Relaxed structures: In0.8125Al0.1875P/In0.25Al0.75As on In0.0625Ga0.9375As(001)

Each layer is strained to the substrate's lattice, and an alloy is one quasirandom cell.

Bulk In0.8125Al0.1875P, strained in its (001) plane (In0.8125Al0.1875P), relaxed in r2SCAN+rVV10:
{"group": "C2", "cell": {"a": 11.356, "b": 11.356, "c": 11.865, "beta": 90.0}, "sites": [["Al", "2a", 0, 0.7456, 0], ["Al", "4c", 0.0002, 0.5022, 0.7524], ["In", "2a", 0, 0.255, 0], ["In", "2b", 0, 0.255, 0.5], ["In", "2b", 0, 0.7453, 0.5], ["In", "4c", 0.0007, 0.9973, 0.2474], ["In", "4c", 0.2453, 0.5002, 0.5002], ["In", "4c", 0.2454, 0.4999, 0.9998], ["In", "4c", 0.2477, 0.7495, 0.7524], ["In", "4c", 0.2479, 0.7503, 0.2477], ["P", "4c", 0.1122, 0.6249, 0.8752], ["P", "4c", 0.1184, 0.6186, 0.367], ["P", "4c", 0.1187, 0.3814, 0.1328], ["P", "4c", 0.1194, 0.3823, 0.6349], ["P", "4c", 0.1197, 0.8678, 0.1148], ["P", "4c", 0.1252, 0.1255, 0.8773], ["P", "4c", 0.1255, 0.8744, 0.623], ["P", "4c", 0.126, 0.125, 0.375]]}

Bulk In0.25Al0.75As, strained in its (001) plane (12 Al, 16 As and 4 In atoms), relaxed in r2SCAN+rVV10:
32
Lattice="8.0299 0 0 0 8.0299 0 0 0 11.7073" pbc="T T T"
Al 4.062 4.032 0.706
Al 7.979 4.036 0.704
Al 4.071 8.011 0.708
In 7.974 8.008 0.706
As 2.003 4.016 2.014
As 2.105 -0.001 2.105
As 6.022 4.028 2.219
As 5.922 8.023 2.31
In 2.019 2.032 3.686
Al 6.008 2.027 3.689
In 2.02 5.999 3.687
Al 6.009 6.007 3.683
As 4.111 2.017 5.23
As 7.933 2.009 5.21
As 4.124 6.012 5.21
As 7.922 6.021 5.189
Al 4.055 4.027 6.61
Al 7.983 4.028 6.609
Al 4.058 8.016 6.614
Al 7.986 8.017 6.611
As 2.014 4.111 7.942
As 2.009 7.935 7.964
As 6.022 0.001 8.092
As 6.008 4.014 8.071
In 2.032 2.02 9.489
Al 6.004 2.02 9.49
Al 2.028 6.009 9.481
Al 6.008 6.009 9.489
As 8.024 5.924 10.859
As 4.031 6.022 10.949
As 4.129 2.005 11.04
As 7.923 2.105 10.951

A superlattice of the two layers (22 Al, 24 As, 26 In and 24 P atoms), relaxed in r2SCAN:
96
Lattice="8.0299 0 0 0 8.0299 0 0 0 35.3623" pbc="T T T"
In 4.066 8.013 0.75
Al 4.069 4.034 0.805
In 7.975 4.033 0.756
In 7.967 8.012 0.799
P 2.098 4.017 2.102
P 2.022 0.003 2.217
P 5.929 4.12 2.272
P 5.991 7.926 2.386
In 2.047 2.047 3.689
In 5.987 2.041 3.736
In 2.042 5.988 3.693
Al 5.987 5.989 3.743
P 7.942 6.007 5.08
P 0.016 2.013 5.171
P 4.103 5.916 5.197
P 4.003 2.11 5.288
Al 4.025 4.032 6.655
In 8.021 4.033 6.658
In 4.023 8.008 6.651
In 8.02 8.004 6.651
P 2.113 4.028 8.053
P 5.917 4.016 8.07
P 2.015 8.023 8.168
P 6.013 8.029 8.184
In 2.047 2.046 9.65
In 2.045 5.989 9.646
In 5.988 2.044 9.653
In 5.985 5.986 9.65
P 8.025 2.024 11.135
P 0.002 6.004 11.11
P 4.012 5.927 11.226
P 4.025 2.103 11.251
Al 4.024 4.031 12.629
In 8.015 8.013 12.632
In 8.019 4.029 12.664
In 4.024 8.015 12.661
P 2.128 4.016 14.028
P 5.899 4.119 14.078
P 1.998 0.002 14.151
P 6.027 7.928 14.202
In 5.986 2.046 15.544
In 2.053 2.049 15.613
In 2.048 5.983 15.615
Al 5.987 5.984 15.553
P 7.903 5.894 16.945
P 8.004 2.126 17.038
P 4.152 6.017 17.077
P 4.053 2.007 17.171
Al 4.076 4.031 18.427
Al 7.966 4.032 18.405
Al 4.082 8.01 18.417
In 7.96 8.004 18.373
As 1.999 4.042 19.706
As 2.093 8.006 19.781
As 6.027 4.009 19.935
As 5.933 0.006 20.011
In 2.015 2.029 21.345
Al 6.012 2.024 21.403
In 2.016 6.002 21.394
Al 6.013 6.007 21.37
As 4.097 2.015 22.915
As 7.946 2.009 22.901
As 4.129 6.014 22.9
As 7.916 6.022 22.885
Al 4.053 4.026 24.297
Al 7.984 4.027 24.298
Al 4.056 8.018 24.299
Al 7.987 8.018 24.298
As 2.012 4.112 25.63
As 2.007 7.934 25.646
As 6.022 0.002 25.772
As 6.009 4.013 25.756
In 2.026 2.016 27.173
Al 6.007 2.017 27.169
Al 2.023 6.012 27.163
Al 6.01 6.013 27.169
As 8.022 5.939 28.548
As 7.919 2.092 28.638
As 4.027 6.026 28.618
As 4.13 2.003 28.709
Al 4.059 4.033 30.071
Al 7.978 4.036 30.077
Al 4.065 8.012 30.082
In 7.97 8.008 30.132
As 2.006 4.005 31.377
As 2.125 0.013 31.509
As 6.016 4.035 31.576
As 5.888 8.019 31.709
In 2.051 5.982 33.049
Al 5.985 2.047 33.052
In 2.051 2.052 33.093
Al 5.985 5.99 33.07
As 7.915 1.997 34.52
As 7.938 6.035 34.489
As 4.144 2.132 34.646
As 4.116 5.897 34.615
